Relaxed structures from a DFT study of H2O adsorbed on Si0.5Ge0.5(100)-(2×1), with one Cl on each dimer atom

They can include metastable forms and reference structures, such as a clean host or a free molecule. Learned potentials proposed many of the starting structures, and made any amorphous part.

A slab (Cl8Ge28H18OSi28), relaxed in r2SCAN+rVV10 with the first 32 atoms held:
83
Lattice="11.0667 0 0 0 11.0667 0 0 0 28" pbc="T T F"
H 3.596 0.844 5.008
H 9.13 0.837 5.006
H 4.705 1.918 5.013
H 10.255 1.961 5.027
H 0.814 3.579 5.035
H 6.37 3.603 5.013
H 1.926 4.693 5.019
H 7.489 4.716 5.039
H 9.122 6.337 5.039
H 3.593 6.367 5
H 4.722 7.495 5.027
H 10.248 7.492 5.04
H 0.82 9.111 5.042
H 6.348 9.117 5.04
H 1.931 10.231 5.012
H 7.464 10.232 5.009
Ge 2.767 0 5.954
Ge 8.3 0 5.954
Si 0 2.767 5.954
Ge 5.533 2.767 5.954
Ge 2.767 5.533 5.954
Si 8.3 5.533 5.954
Si 0 8.3 5.954
Si 5.533 8.3 5.954
Si 1.383 1.383 7.337
Ge 6.917 1.383 7.337
Si 4.15 4.15 7.337
Ge 9.683 4.15 7.337
Si 1.383 6.917 7.337
Si 6.917 6.917 7.337
Ge 4.15 9.683 7.337
Ge 9.683 9.683 7.337
Si 2.728 2.802 8.667
Si 0.045 5.515 8.698
Ge 5.538 5.534 8.718
Ge 2.754 8.282 8.734
Si 8.257 8.3 8.68
Si 5.545 11.046 8.71
Ge 0.003 0.042 8.757
Ge 8.328 2.747 8.779
Ge 4.111 1.377 9.99
Ge 9.65 6.893 9.988
Si 1.371 4.128 10.114
Si 6.94 4.17 10.066
Si 1.409 9.707 10.061
Si 9.709 1.398 10.209
Ge 4.173 6.936 10.207
Ge 6.894 9.651 10.155
Ge 5.537 2.774 11.361
Si 8.264 5.555 11.394
Ge 11.053 8.322 11.35
Si 2.785 11.043 11.393
Si 0.034 2.766 11.547
Ge 2.742 5.499 11.576
Ge 8.325 11.053 11.6
Si 5.537 8.307 11.654
Si 1.428 1.302 12.802
Ge 9.659 4.223 12.839
Ge 6.826 1.405 12.917
Ge 4.225 4.107 12.925
Si 6.947 6.845 12.903
Ge 1.298 6.963 12.898
Si 9.768 9.628 12.878
Si 4.124 9.768 12.9
Si 4.994 0.492 14.148
Ge 3.244 2.209 14.091
Ge 7.788 3.296 14.11
Si 6.058 5.045 14.146
Si 10.567 6.016 14.129
Ge 8.845 7.762 14.069
Ge 2.214 8.896 14.069
Si 0.462 10.626 14.061
O 5.51 8.297 14.893
H 4.769 8.113 15.492
H 6.252 8.502 15.484
Cl 11.043 0.079 15.982
Cl 5.458 0.173 16.123
Cl 2.655 2.724 16.11
Cl 8.344 2.803 16.142
Cl 5.599 5.367 16.123
Cl 11.023 5.527 16.062
Cl 8.408 8.321 16.145
Cl 2.615 8.388 16.166

A slab (Cl8Ge28H18OSi28), relaxed in r2SCAN+rVV10 with the first 32 atoms held:
83
Lattice="11.0667 0 0 0 11.0667 0 0 0 28" pbc="T T F"
H 3.596 0.844 5.008
H 9.13 0.837 5.006
H 4.705 1.918 5.013
H 10.255 1.961 5.027
H 0.814 3.579 5.035
H 6.37 3.603 5.013
H 1.926 4.693 5.019
H 7.489 4.716 5.039
H 9.122 6.337 5.039
H 3.593 6.367 5
H 4.722 7.495 5.027
H 10.248 7.492 5.04
H 0.82 9.111 5.042
H 6.348 9.117 5.04
H 1.931 10.231 5.012
H 7.464 10.232 5.009
Ge 2.767 0 5.954
Ge 8.3 0 5.954
Si 0 2.767 5.954
Ge 5.533 2.767 5.954
Ge 2.767 5.533 5.954
Si 8.3 5.533 5.954
Si 0 8.3 5.954
Si 5.533 8.3 5.954
Si 1.383 1.383 7.337
Ge 6.917 1.383 7.337
Si 4.15 4.15 7.337
Ge 9.683 4.15 7.337
Si 1.383 6.917 7.337
Si 6.917 6.917 7.337
Ge 4.15 9.683 7.337
Ge 9.683 9.683 7.337
Si 2.725 2.805 8.668
Si 0.047 5.513 8.697
Ge 5.537 5.533 8.717
Ge 2.753 8.281 8.735
Si 8.258 8.301 8.682
Si 5.546 11.048 8.709
Ge 0.001 0.044 8.757
Ge 8.331 2.743 8.779
Ge 4.114 1.383 9.986
Ge 9.659 6.897 9.986
Si 1.365 4.126 10.12
Si 6.937 4.163 10.061
Si 1.4 9.702 10.058
Si 9.714 1.401 10.215
Ge 4.162 6.923 10.208
Ge 6.905 9.665 10.155
Ge 5.537 2.773 11.367
Si 8.281 5.54 11.374
Ge 11.054 8.321 11.363
Si 2.768 11.057 11.374
Si 0.034 2.766 11.566
Ge 2.728 5.491 11.588
Si 5.537 8.308 11.627
Ge 8.336 11.062 11.613
Si 1.434 1.296 12.824
Si 6.967 6.846 12.844
Si 4.104 9.77 12.844
Ge 6.832 1.415 12.928
Ge 4.217 4.097 12.93
Ge 9.653 4.229 12.863
Ge 1.294 6.963 12.916
Si 9.774 9.63 12.891
Si 5.013 0.446 14.13
Ge 3.268 2.183 14.113
Ge 7.76 3.326 14.133
Si 6.035 5.094 14.119
Si 10.55 6.036 14.149
Ge 8.814 7.78 14.079
Ge 2.249 8.879 14.088
Si 0.481 10.608 14.079
Cl 11.053 0.065 15.994
Cl 5.543 5.633 16.034
Cl 2.716 2.691 16.138
Cl 11.008 5.547 16.079
Cl 8.254 8.348 16.096
Cl 2.754 8.387 16.136
Cl 5.487 10.992 16.05
Cl 8.268 2.849 16.177
H 5.172 8.392 17.289
H 6.314 7.886 18.148
O 5.453 8.308 18.205
